Relaxed structures: Pnma ScAlO3(001) on I-42d CaGeN2(100)

1 cell of ScAlO3(001) on 1 of CaGeN2(100), with [100] along [010]; the film is strained by +4.0% and −1.6% in the plane and −0.6% along its normal. The learned potential PET-MAD placed the film on the substrate, for up to three pairs of terminations. DFT then relaxed up to 6 Å on each side of the interface, with the rest of the substrate held and the rest of the film rigid, and the same atoms of each slab alone.

The interface (16 Al, 14 Ca, 14 Ge, 28 N, 48 O and 16 Sc atoms), relaxed in r2SCAN+rVV10:
136
Lattice="5.4352 0 0 0 7.0669 0 0 0 51.84" pbc="T T F"
N 1.869 6.686 6.685
N 2.942 0.117 6.922
Ca 5.25 0.204 7.969
Ge 2.548 1.911 8.121
Ge 0.013 3.68 8.085
Ca 2.712 4.976 8.146
N 4.144 2.555 8.893
N 1.76 0.924 9.482
N 0.962 4.194 9.642
N 4.093 6.134 9.832
Ca 0.062 1.825 10.803
Ge 0.029 5.295 10.836
Ge 2.738 7.062 10.786
Ca 2.798 3.397 10.915
N 1.376 6.212 11.737
N 3.657 0.936 12.126
N 4.518 4.46 12.206
N 1.359 2.65 12.612
Ca 0 0 13.541
Ge 2.718 1.767 13.541
Ge 0 3.533 13.541
Ca 2.718 5.3 13.541
N 4.076 2.65 14.469
N 1.789 0.883 14.899
N 0.928 4.417 14.899
N 4.076 6.184 15.33
Ge 2.718 0 16.258
Ca 0 1.767 16.258
Ca 2.718 3.533 16.258
Ge 0 5.3 16.258
N 1.359 6.184 17.187
N 3.646 0.883 17.617
N 4.507 4.417 17.617
N 1.359 2.65 18.047
Ca 0 0 18.976
Ge 2.718 1.767 18.976
Ge 0 3.533 18.976
Ca 2.718 5.3 18.976
N 4.076 2.65 19.904
N 1.777 0.896 20.313
N 0.919 4.415 20.355
N 4.011 6.096 20.778
Ge 2.699 0.016 21.66
Ca 0.069 1.882 21.734
Ca 2.771 3.562 21.658
Ge 5.42 5.316 21.711
N 1.269 6.316 22.606
N 3.695 0.995 22.909
N 4.497 4.303 23.026
N 1.547 2.92 23.633
Ge 2.748 1.692 24.303
Ge 0.028 3.642 24.438
Ca 2.554 5.356 24.395
Ca 5.399 0.025 24.606
O 4.444 2.316 25.345
N 2.064 0.533 25.431
N 0.489 4.87 25.655
O 3.125 4.997 26.497
O 4.627 0.079 26.773
Sc 1.664 3.905 27.248
Al 4.774 5.325 27.165
Al 4.885 1.809 27.258
Sc 2.52 7.056 27.296
O 5.04 3.562 27.809
O 1.103 1.503 28.042
O 1.071 5.748 28.18
O 3.707 1.47 28.654
O 3.83 5.746 28.868
O 2.328 3.651 29.173
Sc 5.201 0.061 29.559
Al 2.075 1.873 29.643
Al 2.111 5.411 29.741
Sc 4.386 3.651 29.771
O 1.835 0.111 30.229
O 0.385 2.271 30.558
O 0.417 4.972 30.619
O 3.122 2.272 31.192
O 3.108 4.997 31.264
O 4.571 0.096 31.53
Sc 1.67 3.63 32.019
Al 4.808 1.862 32.118
Al 4.809 5.396 32.118
Sc 2.513 0.096 32.217
O 5.046 3.629 32.705
O 1.05 1.431 33.041
O 1.051 5.826 33.039
O 3.767 1.431 33.645
O 3.768 5.826 33.645
O 2.329 3.629 33.979
Sc 5.231 0.096 34.467
Al 2.09 1.863 34.568
Al 2.092 5.395 34.566
Sc 4.388 3.629 34.666
O 1.854 0.095 35.154
O 0.414 2.293 35.489
O 0.415 4.964 35.489
O 3.131 2.293 36.094
O 3.133 4.964 36.093
O 4.571 0.096 36.428
Sc 1.67 3.63 36.916
Al 4.808 1.862 37.016
Al 4.809 5.396 37.016
Sc 2.513 0.096 37.115
O 5.046 3.629 37.602
O 1.05 1.431 37.938
O 1.051 5.826 37.937
O 3.767 1.431 38.542
O 3.768 5.826 38.542
O 2.329 3.629 38.877
Sc 5.231 0.096 39.365
Al 2.09 1.863 39.465
Al 2.092 5.395 39.463
Sc 4.388 3.629 39.563
O 1.854 0.095 40.052
O 0.402 2.306 40.37
O 0.402 4.954 40.369
O 3.136 2.309 40.978
O 3.137 4.95 40.978
O 4.565 0.096 41.341
Sc 1.627 3.629 41.724
Al 4.78 1.859 41.931
Al 4.781 5.4 41.93
Sc 2.515 0.095 42.066
O 5.051 3.628 42.502
O 1.09 1.545 42.728
O 1.089 5.715 42.729
O 3.706 1.447 43.46
O 3.706 5.811 43.459
Al 1.929 1.845 44.336
Al 1.929 5.413 44.336
Sc 5.183 0.095 44.431
O 2.481 3.629 44.389
Sc 4.628 3.63 44.491
O 1.878 0.095 44.842
O 0.255 2.056 45.147
O 0.253 5.204 45.147

The strained slab of Pnma ScAlO3(001) alone (16 Al, 48 O and 16 Sc atoms), relaxed in r2SCAN+rVV10:
80
Lattice="5.4352 0 0 0 7.0669 0 0 0 32" pbc="T T F"
O 1.495 2.051 6.662
O 1.494 5.193 6.659
O 5.318 0.088 6.962
Sc 2.571 3.623 7.302
Sc 2 0.088 7.358
O 4.72 3.621 7.441
Al 5.267 1.838 7.471
Al 5.267 5.404 7.47
O 3.484 1.44 8.333
O 3.483 5.8 8.331
O 0.668 1.525 9.074
O 0.668 5.716 9.073
O 2.129 3.62 9.29
Sc 4.672 0.087 9.731
Al 2.407 1.848 9.861
Al 2.407 5.393 9.86
Sc 0.13 3.62 10.075
O 2.628 0.087 10.455
O 4.055 2.298 10.807
O 4.055 4.943 10.807
O 1.353 2.294 11.425
O 1.353 4.946 11.424
O 5.334 0.087 11.741
Sc 2.8 3.621 12.23
Al 5.097 1.853 12.329
Al 5.097 5.387 12.329
Sc 1.957 0.087 12.428
O 4.86 3.62 12.916
O 3.42 1.422 13.252
O 3.419 5.817 13.25
O 0.703 1.422 13.856
O 0.702 5.818 13.856
O 2.142 3.62 14.19
Sc 4.675 0.087 14.678
Al 2.38 1.854 14.778
Al 2.379 5.386 14.777
Sc 0.083 3.62 14.877
O 2.616 0.086 15.365
O 4.056 2.285 15.7
O 4.055 4.955 15.7
O 1.339 2.284 16.305
O 1.337 4.955 16.304
O 5.334 0.087 16.638
Sc 2.8 3.621 17.127
Al 5.097 1.853 17.227
Al 5.097 5.387 17.227
Sc 1.957 0.087 17.326
O 4.86 3.62 17.814
O 3.42 1.422 18.149
O 3.419 5.817 18.148
O 0.703 1.422 18.753
O 0.702 5.818 18.753
O 2.142 3.62 19.087
Sc 4.675 0.087 19.576
Al 2.38 1.854 19.676
Al 2.379 5.386 19.674
Sc 0.083 3.62 19.774
O 2.616 0.086 20.263
O 4.068 2.297 20.581
O 4.068 4.945 20.58
O 1.334 2.3 21.189
O 1.334 4.941 21.189
O 5.34 0.087 21.552
Sc 2.843 3.62 21.935
Al 5.125 1.85 22.142
Al 5.125 5.391 22.141
Sc 1.955 0.086 22.277
O 4.854 3.62 22.712
O 3.38 1.536 22.939
O 3.382 5.706 22.94
O 0.765 1.438 23.671
O 0.765 5.802 23.67
Al 2.541 1.836 24.547
Al 2.541 5.405 24.547
Sc 4.723 0.087 24.642
O 1.99 3.62 24.6
Sc 5.277 3.621 24.702
O 2.592 0.087 25.053
O 4.215 2.047 25.358
O 4.218 5.196 25.358

The interface (16 Al, 14 Ca, 14 Ge, 28 N, 48 O and 16 Sc atoms), relaxed in r2SCAN+rVV10:
136
Lattice="5.4352 0 0 0 7.0669 0 0 0 51.2" pbc="T T F"
N 3.27 0.065 6.621
N 1.674 2.83 6.64
Ca 5.422 0.143 7.423
Ca 2.936 5.045 7.357
Ge 2.791 1.562 7.457
Ge 0.416 3.284 7.797
N 4.254 2.614 8.28
N 0.994 4.641 8.84
N 1.845 1.238 9.075
N 4.075 6.224 9.325
Ge 2.692 0.031 10.244
Ca 2.703 3.447 10.187
Ge 5.404 5.347 10.267
Ca 5.397 1.644 10.363
N 1.315 6.245 11.18
N 4.502 4.351 11.567
N 3.622 0.808 11.674
N 1.359 2.65 12.047
Ca 0 0 12.976
Ge 2.718 1.767 12.976
Ge 0 3.533 12.976
Ca 2.718 5.3 12.976
N 4.076 2.65 13.904
N 1.789 0.883 14.335
N 0.928 4.417 14.335
N 4.076 6.184 14.765
Ge 2.718 0 15.693
Ca 0 1.767 15.693
Ca 2.718 3.533 15.693
Ge 0 5.3 15.693
N 1.359 6.184 16.622
N 3.646 0.883 17.052
N 4.507 4.417 17.052
N 1.359 2.65 17.483
Ca 0 0 18.411
Ge 2.718 1.767 18.411
Ge 0 3.533 18.411
Ca 2.718 5.3 18.411
N 4.076 2.65 19.34
N 1.79 0.846 19.722
N 0.93 4.35 19.827
N 4.067 6.16 20.211
Ge 2.736 0.046 21.112
Ca 0.092 1.844 21.111
Ca 2.793 3.438 21.141
Ge 0.003 5.316 21.138
N 1.321 6.272 22.04
N 3.632 1.228 22.258
N 4.465 4.472 22.534
N 1.334 2.75 23.122
Ge 2.725 1.663 23.831
Ca 2.442 5.108 23.756
Ca 5.339 0.012 23.925
Ge 5.292 3.553 23.908
N 2.507 0.079 24.679
N 3.998 2.664 24.906
O 0.365 4.932 25.067
O 1.351 2.291 25.974
O 5.304 0.129 26.215
Sc 1.999 0.262 26.582
Al 5.143 1.925 26.643
Sc 2.787 3.404 26.708
Al 5.055 5.42 26.699
O 4.834 3.655 27.269
O 3.266 5.65 27.277
O 3.417 1.508 27.566
O 0.684 5.754 28.157
O 0.639 1.512 28.325
O 2.129 3.604 28.618
Sc 4.727 0.138 29.009
Al 2.356 5.389 29.049
Al 2.35 1.833 29.152
Sc 0.071 3.612 29.205
O 2.642 0.067 29.618
O 4.044 2.276 30.043
O 4.06 4.99 29.969
O 1.342 4.989 30.634
O 1.368 2.245 30.699
O 5.33 0.093 30.953
Sc 2.797 3.627 31.442
Al 5.093 1.86 31.542
Al 5.093 5.393 31.542
Sc 1.953 0.093 31.641
O 4.856 3.626 32.129
O 3.416 1.429 32.464
O 3.415 5.823 32.463
O 0.699 1.429 33.068
O 0.698 5.824 33.068
O 2.138 3.627 33.403
Sc 4.671 0.093 33.891
Al 2.376 1.861 33.991
Al 2.375 5.393 33.989
Sc 0.079 3.626 34.089
O 2.612 0.093 34.578
O 4.052 2.291 34.912
O 4.051 4.962 34.912
O 1.335 2.29 35.518
O 1.333 4.962 35.516
O 5.33 0.093 35.851
Sc 2.797 3.627 36.34
Al 5.093 1.86 36.439
Al 5.093 5.393 36.439
Sc 1.953 0.093 36.538
O 4.856 3.626 37.026
O 3.416 1.429 37.361
O 3.415 5.823 37.36
O 0.699 1.429 37.966
O 0.698 5.824 37.966
O 2.138 3.627 38.3
Sc 4.671 0.093 38.788
Al 2.376 1.861 38.889
Al 2.375 5.393 38.887
Sc 0.079 3.626 38.987
O 2.612 0.093 39.475
O 4.064 2.303 39.793
O 4.064 4.951 39.793
O 1.33 2.306 40.402
O 1.33 4.948 40.401
O 5.337 0.093 40.764
Sc 2.839 3.626 41.147
Al 5.121 1.856 41.354
Al 5.121 5.397 41.353
Sc 1.951 0.093 41.49
O 4.851 3.626 41.925
O 3.376 1.542 42.152
O 3.378 5.712 42.152
O 0.761 1.444 42.884
O 0.761 5.809 42.883
Al 2.537 1.842 43.76
O 1.986 3.627 43.813
Al 2.537 5.411 43.76
Sc 4.719 0.093 43.855
Sc 5.274 3.628 43.914
O 2.588 0.093 44.265
O 4.211 2.053 44.57
O 4.214 5.202 44.571
